Relaxed structures: Cmcm NaAlF4(010) on R-3 MgTiO3(01-12)

3 cells of NaAlF4(010) on 2 of MgTiO3(01-12), with [001] along [2-1-10]; the film is strained by +0.7% and −3.3% in the plane and +1.0% along its normal. The learned potential PET-MAD placed the film on the substrate, for up to three pairs of terminations. DFT then relaxed up to 6 Å on each side of the interface, with the rest of the substrate held and the rest of the film rigid, and the same atoms of each slab alone.

The interface (18 Al, 72 F, 20 Mg, 18 Na, 60 O and 20 Ti atoms), relaxed in r2SCAN+rVV10:
208
Lattice="5.0446 0 0 0 10.8916 0 0 0 53.76" pbc="T T F"
O 4.338 3.89 7.295
O 4.338 9.336 7.295
O 3.439 1.094 7.42
O 3.439 6.54 7.42
Mg 2.654 2.95 7.725
Mg 2.654 8.396 7.725
Ti 4.856 0.079 7.82
Ti 4.856 5.525 7.82
O 1.063 1.642 8.29
O 1.063 7.088 8.29
O 1.584 4.521 8.443
O 1.584 9.967 8.443
Ti 2.415 0.558 9.174
Mg 0.066 3.153 9.185
Ti 2.415 6.004 9.174
Mg 0.066 8.599 9.185
O 4.203 5.251 9.542
O 4.203 10.697 9.542
O 3.238 2.476 9.665
O 3.238 7.921 9.665
O 1.809 0.663 10.928
O 1.809 6.109 10.928
O 0.849 3.347 11.065
O 0.849 8.793 11.065
Ti 2.535 2.595 11.361
Mg 5.041 5.286 11.381
Ti 2.535 8.041 11.361
Mg 5.041 10.732 11.381
O 3.511 3.998 12.101
O 3.511 9.444 12.101
O 4.061 1.432 12.187
O 4.061 6.878 12.187
Mg 2.522 0.131 12.912
Ti 0 2.844 12.918
Mg 2.522 5.576 12.912
Ti 0 8.29 12.918
O 1.681 2.078 13.206
O 1.681 7.523 13.206
O 0.697 4.775 13.321
O 0.697 10.221 13.321
O 4.348 2.989 14.646
O 4.348 8.435 14.646
O 3.364 0.241 14.761
O 3.364 5.687 14.761
Mg 2.522 2.188 15.056
Ti 0 4.92 15.05
Mg 2.522 7.634 15.056
Ti 0 10.366 15.05
O 0.984 0.886 15.781
O 0.984 6.332 15.781
O 1.538 3.769 15.878
O 1.538 9.215 15.878
Mg 0 2.467 16.603
Ti 2.522 5.181 16.609
Mg 0 7.913 16.603
Ti 2.522 10.626 16.609
O 4.203 4.414 16.898
O 4.203 9.86 16.898
O 3.219 1.666 17.013
O 3.219 7.112 17.013
O 1.826 5.325 18.338
O 1.826 10.771 18.338
O 0.842 2.578 18.453
O 0.842 8.023 18.453
Ti 2.522 1.811 18.742
Mg 0 4.525 18.748
Ti 2.522 7.257 18.742
Mg 0 9.97 18.748
O 3.505 3.218 19.475
O 3.51 8.654 19.46
O 4.064 0.662 19.551
O 4.057 6.09 19.57
Mg 2.516 10.255 20.241
Ti 5.034 2.068 20.304
Mg 2.526 4.808 20.317
Ti 5.042 7.485 20.304
O 1.682 1.319 20.591
O 1.684 6.75 20.616
O 0.714 9.423 20.708
O 0.701 4.005 20.773
O 4.344 2.186 21.999
O 4.347 7.619 22.01
O 3.379 10.293 22.031
O 3.329 4.843 22.189
Mg 2.478 1.596 22.444
Ti 0.07 4.113 22.532
Mg 2.496 6.912 22.519
Ti 0.093 9.496 22.45
O 0.945 0.114 23.133
O 0.931 5.578 23.299
O 1.442 3.014 23.407
O 1.477 8.464 23.358
Ti 2.669 10.065 23.7
Mg 4.995 1.641 23.965
Ti 2.661 4.562 23.969
Mg 4.99 7.212 24.129
O 4.103 9.069 24.194
O 3.202 0.808 24.268
O 4.08 3.489 24.256
O 3.266 6.22 24.411
F 0.203 0.917 26.227
Na 3.412 2.369 26.226
F 2.126 4.275 26.181
F 0.167 7.618 26.242
Na 4.062 9.752 26.324
Na 3.532 6.112 26.656
F 2.583 8.156 26.724
F 2.605 0.376 26.831
F 4.732 4.242 26.834
Al 1.158 0.645 27.722
Al 1.166 4.26 27.715
Al 1.174 7.916 27.693
F 0.784 9.716 27.697
F 1.388 2.456 27.796
F 1.359 6.09 27.778
F 4.749 0.777 28.823
F 2.659 4.297 28.803
F 4.773 7.768 28.823
F 2.184 0.499 29.206
F 0.153 4.283 29.211
F 2.23 8.04 29.154
F 3.626 2.464 30.226
F 3.633 6.097 30.23
F 3.816 9.723 30.197
Al 3.653 0.646 30.279
Al 3.709 4.277 30.282
Al 3.662 7.914 30.28
F 2.451 0.65 31.556
F 4.906 0.65 31.56
F 2.451 4.281 31.556
F 4.906 4.281 31.56
F 2.451 7.911 31.556
F 4.906 7.911 31.56
Na 1.157 2.466 31.933
Na 1.157 6.096 31.933
Na 1.157 9.727 31.933
Na 3.679 0.65 33.527
Na 3.679 4.28 33.527
Na 3.679 7.911 33.527
F 2.384 2.463 33.903
F 4.972 2.466 33.906
F 2.384 6.094 33.903
F 4.972 6.096 33.906
F 2.384 9.724 33.903
F 4.972 9.727 33.906
F 1.157 0.65 35.223
Al 1.157 2.465 35.173
F 1.157 4.281 35.223
Al 1.157 6.096 35.173
F 1.157 7.911 35.223
Al 1.157 9.726 35.173
F 2.421 2.469 36.458
F 4.945 2.463 36.465
F 2.421 6.099 36.458
F 4.945 6.094 36.465
F 2.421 9.729 36.458
F 4.945 9.725 36.465
F 3.679 0.651 37.7
Al 3.68 2.465 37.748
F 3.679 4.281 37.7
Al 3.68 6.096 37.748
F 3.679 7.912 37.7
Al 3.68 9.726 37.748
F 2.451 2.466 39.016
F 4.906 2.466 39.019
F 2.451 6.096 39.016
F 4.906 6.096 39.019
F 2.451 9.727 39.016
F 4.906 9.727 39.019
Na 1.157 0.65 39.392
Na 1.157 4.281 39.392
Na 1.157 7.912 39.392
Na 3.679 2.465 40.987
Na 3.679 6.096 40.987
Na 3.679 9.726 40.987
F 2.384 0.648 41.362
F 4.972 0.65 41.366
F 2.384 4.278 41.362
F 4.972 4.281 41.366
F 2.384 7.909 41.362
F 4.972 7.912 41.366
Al 1.159 0.65 42.631
Al 1.159 4.281 42.631
Al 1.159 7.912 42.631
F 1.156 2.466 42.681
F 1.156 6.097 42.681
F 1.156 9.727 42.681
F 2.429 0.65 43.914
F 4.949 0.651 43.932
F 2.429 4.281 43.914
F 4.949 4.281 43.932
F 2.429 7.911 43.914
F 4.949 7.912 43.932
Al 3.679 0.648 45.239
F 3.679 2.463 45.163
Al 3.679 4.278 45.239
F 3.679 6.094 45.163
Al 3.679 7.909 45.239
F 3.679 9.724 45.163
F 2.422 0.647 46.452
F 4.917 0.647 46.47
Na 1.149 2.463 46.497
F 2.422 4.277 46.452
F 4.917 4.277 46.47
Na 1.149 6.093 46.497
F 2.422 7.908 46.452
F 4.917 7.908 46.47
Na 1.149 9.724 46.497

The strained slab of Cmcm NaAlF4(010) alone (18 Al, 72 F and 18 Na atoms), relaxed in r2SCAN+rVV10:
108
Lattice="5.0446 0 0 0 10.8916 0 0 0 33.6" pbc="T T F"
F 0.007 4.316 6.733
F 2.38 0.778 6.786
Na 3.796 2.477 6.79
Na 3.749 6.115 6.806
F 2.356 7.836 6.756
Na 3.533 9.743 6.757
F 4.937 0.549 6.884
F 2.496 4.275 6.948
F 4.913 8.024 6.919
Al 1.181 0.664 8.054
F 1.037 2.478 8.131
Al 1.154 4.295 8.056
F 1.099 6.115 8.137
Al 1.187 7.931 8.055
F 1.382 9.744 8.118
F 2.483 0.754 9.33
F 4.851 4.312 9.289
F 2.516 7.857 9.306
F 5.011 0.575 9.407
F 2.328 4.28 9.447
F 5.043 8.004 9.431
F 3.742 2.482 10.611
F 3.721 6.113 10.612
F 3.627 9.743 10.607
Al 3.704 0.666 10.659
Al 3.684 4.297 10.659
Al 3.707 7.929 10.659
F 2.469 0.667 11.926
F 4.923 0.667 11.929
F 2.469 4.297 11.926
F 4.923 4.297 11.929
F 2.469 7.928 11.926
F 4.923 7.928 11.929
Na 1.175 2.482 12.303
Na 1.175 6.113 12.303
Na 1.175 9.743 12.303
Na 3.696 0.666 13.897
Na 3.696 4.297 13.897
Na 3.696 7.927 13.897
F 2.401 2.48 14.272
F 4.99 2.482 14.276
F 2.401 6.11 14.272
F 4.99 6.113 14.276
F 2.401 9.741 14.272
F 4.99 9.743 14.276
Al 1.175 2.482 15.543
Al 1.175 6.112 15.543
Al 1.175 9.743 15.543
F 1.174 0.667 15.593
F 1.174 4.297 15.593
F 1.174 7.928 15.593
F 2.439 2.485 16.828
F 4.962 2.48 16.834
F 2.439 6.116 16.828
F 4.962 6.111 16.834
F 2.439 9.746 16.828
F 4.962 9.741 16.834
F 3.696 0.667 18.07
Al 3.698 2.482 18.118
F 3.696 4.298 18.07
Al 3.698 6.112 18.118
F 3.696 7.928 18.07
Al 3.698 9.743 18.118
F 2.469 2.482 19.386
F 4.923 2.482 19.389
F 2.469 6.113 19.386
F 4.923 6.113 19.389
F 2.469 9.743 19.386
F 4.923 9.743 19.389
Na 1.175 0.667 19.762
Na 1.175 4.298 19.762
Na 1.175 7.928 19.762
Na 3.696 2.482 21.357
Na 3.696 6.112 21.357
Na 3.696 9.743 21.357
F 2.401 0.664 21.732
F 4.99 0.667 21.736
F 2.401 4.295 21.732
F 4.99 4.298 21.736
F 2.401 7.925 21.732
F 4.99 7.928 21.736
Al 1.176 0.667 23
Al 1.176 4.298 23
Al 1.176 7.928 23
F 1.174 2.483 23.05
F 1.174 6.113 23.05
F 1.174 9.744 23.05
F 2.447 0.667 24.284
F 4.966 0.667 24.302
F 2.447 4.297 24.284
F 4.966 4.298 24.302
F 2.447 7.928 24.284
F 4.966 7.928 24.302
F 3.697 2.48 25.533
F 3.697 6.111 25.533
F 3.697 9.741 25.533
Al 3.696 0.664 25.609
Al 3.696 4.295 25.609
Al 3.696 7.925 25.609
F 2.439 0.663 26.822
F 4.934 0.663 26.84
F 2.439 4.294 26.822
F 4.934 4.294 26.84
F 2.439 7.924 26.822
F 4.934 7.925 26.84
Na 1.167 2.479 26.866
Na 1.167 6.11 26.866
Na 1.167 9.74 26.866
